Relaxed structures: Ba3Ag on amorphous ZrO2

The learned potential PET-MAD made the oxide and the electrode by melting and quenching. DFT then relaxed the atoms toward forces of 0.1 eV/Å.

A periodic stack of oxide and electrode (Ag6Ba17O84Zr42), relaxed in r2SCAN:
149
Lattice="10.5 0 0 0 10.5 0 0 0 25.7386" pbc="T T T"
O 9.212 4.178 0.239
O 4.726 10.106 0.182
O 0.743 0.532 0.264
Zr 4.02 8.211 0.271
Zr 7.931 2.509 0.377
Zr 1.647 5.6 0.364
Zr 2.026 2.127 0.567
O 5.968 1.7 0.7
O 6.92 8.403 0.784
O 8.51 0.544 0.906
O 6.626 4.295 0.913
O 4.87 6.364 0.958
O 2.216 7.428 1.062
O 8.323 6.455 1.225
Zr 4.863 3.561 1.551
O 2.662 4.152 1.636
O 9.656 8.837 1.653
O 3.464 1.351 1.803
O 0.522 5.61 2.089
Zr 5.247 0.22 2.156
Zr 10.077 0.429 2.205
Zr 9.09 4.92 2.238
O 8.781 2.746 2.306
O 4.385 8.715 2.314
O 0.999 1.977 2.428
Zr 0.711 7.796 2.824
Zr 7.893 8.112 2.771
O 5.596 2.248 2.967
O 1.256 9.829 2.956
Zr 4.5 6.792 3.104
O 6.931 10.007 3.125
O 6.508 6.69 3.169
O 4.644 4.663 3.36
Zr 2.373 0.951 3.639
O 2.425 6.622 3.616
O 9.415 6.863 3.613
Zr 1.863 4.475 3.729
O 7.787 4.521 3.934
O 9.447 0.863 4.147
O 4.222 0.271 4.211
O 10.46 4.055 4.168
O 2.971 2.853 4.269
Zr 8.815 2.773 4.443
Zr 5.126 3.01 4.745
Zr 7.636 10.244 5.013
Zr 6.872 5.943 5.075
O 4.717 6.914 5.145
O 7.433 8.137 5.096
O 7.069 1.908 5.156
O 1.87 0.617 5.626
Zr 9.586 7.806 5.569
O 2.159 5.092 5.728
Zr 2.457 7.142 5.702
O 5.861 4.449 6.039
Zr 3.997 0.123 6.312
O 8.476 6.145 6.316
O 9.532 2.43 6.425
O 9.282 9.779 6.383
O 6.018 10.188 6.398
O 4.524 2.093 6.491
Zr 0.152 0.79 6.617
O 0.687 7.333 6.801
O 3.295 8.745 6.75
Ba 10.414 4.773 7.311
Ba 5.792 7.966 7.615
Ba 6.929 1.962 7.744
Ba 3.678 4.119 7.795
Ba 1.621 8.524 8.866
Ag 1.421 1.698 9.021
Ag 4.106 0.849 9.459
Ag 4.174 6.8 10.337
Ba 6.91 5.1 11.207
Ba 1.77 4.665 11.351
Ba 6.617 10.213 11.561
Ba 1.961 0.312 11.984
Ba 9.922 7.492 13.526
Ba 4.286 7.31 13.72
Ba 4.613 2.912 14.134
Ba 9.366 2.815 14.166
Ag 7.273 5.636 14.497
Ag 1.637 4.861 14.726
Ag 9.702 5.571 16.068
Ba 7.255 9.122 16.698
Ba 2.429 6.789 17.506
Ba 6.52 5.031 17.701
Ba 2.435 2.383 18.047
O 7.684 2.915 18.692
O 7.644 0.022 18.851
O 7.102 7.609 18.94
O 2.302 4.697 19.197
Zr 6.294 1.602 19.299
O 4.838 3.204 19.3
O 4.611 6.31 19.342
O 9.213 5.383 19.664
O 1.084 7.128 19.667
Zr 5.033 8.344 19.788
O 0.446 10.227 20.024
O 5.045 10.491 20.066
O 0.171 3.284 20.166
Zr 3.985 4.74 20.327
Zr 8.885 9.959 20.305
Zr 8.586 3.487 20.375
O 2.625 1.962 20.537
Zr 0.721 5.277 20.48
Zr 7.853 6.713 20.514
Zr 1.719 8.729 20.643
O 9.156 1.418 20.865
O 6.963 4.873 20.892
O 6.677 2.196 21.204
Zr 0.759 1.563 21.343
O 9.22 8.034 21.258
O 3.72 8.158 21.378
O 6.286 7.727 21.472
Zr 3.956 0.8 21.575
O 2.338 5.305 21.819
O 7.605 10.075 21.821
O 2.189 10.448 22.097
O 9.978 5.471 22.275
O 4.603 4.971 22.394
O 8.555 3.358 22.497
O 1.273 7.788 22.478
Zr 6.337 3.912 22.704
O 4.319 2.466 22.771
O 1.088 3.058 22.759
O 10.306 0.48 22.899
Zr 8.242 1.274 22.912
Zr 3.218 7.112 23.034
O 5.008 10.367 23.103
Zr 6.432 8.85 23.151
Zr 9.947 7.278 23.272
Zr 2.897 3.829 23.502
O 6.664 2.317 24.036
Zr 9.987 4.014 24.001
O 7.032 5.149 24.058
O 7.976 7.702 24.106
Zr 1.308 10.166 24.159
O 5.143 7.584 24.275
O 7.449 10.332 24.295
O 2.732 8.636 24.403
O 2.986 5.659 24.5
O 2.747 1.129 24.578
O 9.221 2.153 24.571
O 10.302 8.822 24.607
Zr 4.914 1.28 24.686
O 0.12 5.983 24.72
O 1.338 3.683 25.103
O 4.011 3.144 25.337
Zr 8.534 9.23 25.616
Zr 6.725 6.271 25.707

A periodic stack of oxide and electrode (Ag6Ba17O84Zr42), relaxed in r2SCAN:
149
Lattice="10.5 0 0 0 10.5 0 0 0 25.4348" pbc="T T T"
O 4.58 2.567 0.025
Zr 8.757 9.176 0.212
Zr 3.538 7.426 0.295
Zr 7.076 5.782 0.388
O 2.588 0.561 0.47
O 4.756 9.092 0.589
O 8.572 2.346 0.716
Zr 9.903 4.055 0.723
O 5.08 6.242 0.776
O 1.19 2.799 0.854
O 1.821 8.425 0.88
O 10.479 0.088 1.123
Zr 6.472 2.343 1.077
O 7.257 7.872 1.091
O 9.738 7.894 1.461
O 5.3 0.825 1.709
O 6.248 4.217 1.68
O 0.885 5.096 1.672
O 8.612 5.335 1.849
O 7.89 10.259 1.785
O 3.372 4.146 1.991
Zr 1.878 10.07 2.108
Zr 0.904 7.01 2.19
Zr 5.977 9.451 2.217
Zr 9.325 1.252 2.494
O 3.156 6.956 2.492
O 9.821 3.221 2.78
Zr 4.898 5.581 2.77
Zr 1.72 3.345 2.898
Zr 8.187 7.179 2.95
O 7.361 2.093 3.086
O 3.645 9.793 3.229
O 1.052 1.161 3.327
Zr 7.71 4.171 3.403
O 5.97 7.807 3.533
O 1.294 8.664 3.637
O 10.169 6.653 3.717
O 5.732 4.216 4.104
O 3.3 2.551 4.214
O 6.087 10.458 4.181
O 1.261 4.484 4.445
O 9.177 0.802 4.491
O 7.899 5.837 4.543
Zr 3.249 7.835 4.476
O 8.478 8.455 4.63
Zr 4.091 0.756 4.699
O 3.968 5.893 4.744
Zr 7.265 1.417 5.158
Zr 0.555 0.727 5.414
Zr 10.374 7.695 5.4
O 7.966 3.355 5.474
Zr 6.615 8.704 5.525
Zr 4.328 4.007 5.604
O 2.521 0.308 5.821
O 4.5 8.827 5.763
O 5.308 1.979 5.875
O 1.867 7.418 5.879
Zr 0.831 4.324 6.31
Zr 7.578 5.202 6.441
O 0.031 9.558 6.431
O 0.375 2.361 6.499
O 7.311 10.381 6.516
O 9.923 5.996 6.573
O 6.966 7.191 6.82
O 2.707 4.04 6.91
O 5.718 4.584 7.038
Ba 2.579 9.117 7.775
Ba 8.883 10.178 8.565
Ba 5.443 6.687 8.859
Ba 5.894 2.686 9.006
Ba 1.666 2.666 9.302
Ba 9.782 6.05 9.263
Ag 1.086 9.937 10.529
Ag 3.799 0.277 10.712
Ag 8.929 2.969 10.992
Ag 3.649 4.895 11.118
Ag 9.522 8.303 11.536
Ba 6.759 10.051 12.465
Ba 6.939 5.45 12.646
Ba 2.985 8.065 12.555
Ba 0.345 5.139 13.021
Ba 10.46 0.689 13.192
Ba 3.856 2.534 13.346
Ag 9.082 7.803 14.266
Ba 6.516 7.106 16.607
Ba 0.811 6.303 16.86
Ba 8.853 9.759 17.004
Ba 2.358 0.132 17.061
Ba 7.503 3.104 17.131
O 0.113 0.615 18.223
O 7.565 5.33 18.488
O 1.889 7.84 18.533
O 4.234 9.56 18.774
O 2.884 2.163 19.045
O 0.44 4.766 19.053
O 3.61 5.463 19.108
O 5.613 7.341 19.084
O 7.767 0.466 19.277
O 5.827 3.329 19.337
Zr 2.241 3.974 19.532
O 8.678 2.926 19.573
Zr 3.575 7.64 19.642
Zr 5.77 5.347 19.677
Zr 6.237 9.399 19.666
Zr 9.826 1.127 19.895
Zr 9.035 5.069 19.949
Zr 3.521 0.536 20.101
Zr 0.488 8.141 20.125
O 2.005 9.718 20.422
O 5.495 0.694 20.515
Zr 6.928 2.101 20.498
O 0.715 2.317 20.801
O 9.873 9.698 20.784
O 9.745 6.812 21.013
O 7.198 5.199 21.097
O 4.569 8.738 21.174
O 2.244 7.311 21.279
O 7.187 8.817 21.441
O 2.421 4.282 21.463
O 4.789 5.92 21.552
O 8.463 1.168 21.938
O 9.449 4.361 21.967
O 6.585 2.825 22.359
Zr 0.745 3.454 22.445
Zr 2.745 9.361 22.385
Zr 8.764 9.654 22.535
Zr 2.982 5.902 22.781
Zr 6.054 4.743 22.872
Zr 5.783 8.357 22.947
O 0.947 5.498 23.137
Zr 9.633 6.213 23.067
O 4.548 10.048 23.426
O 1.405 10.427 23.4
O 4.218 4.473 23.632
O 3.829 7.647 23.631
O 6.66 6.524 23.747
O 9.648 8.17 23.688
Zr 8.017 2.144 23.809
O 2.049 2.67 23.878
O 7.274 9.194 24.012
O 10.031 2.839 24.126
O 9.271 0.318 24.275
O 7.046 3.935 24.611
Zr 0.77 1.149 24.807
O 6.58 1.154 24.782
O 9.135 5.528 24.884
O 2.6 5.791 24.985
Zr 4.523 0.521 25.15
Zr 3.042 3.79 25.344
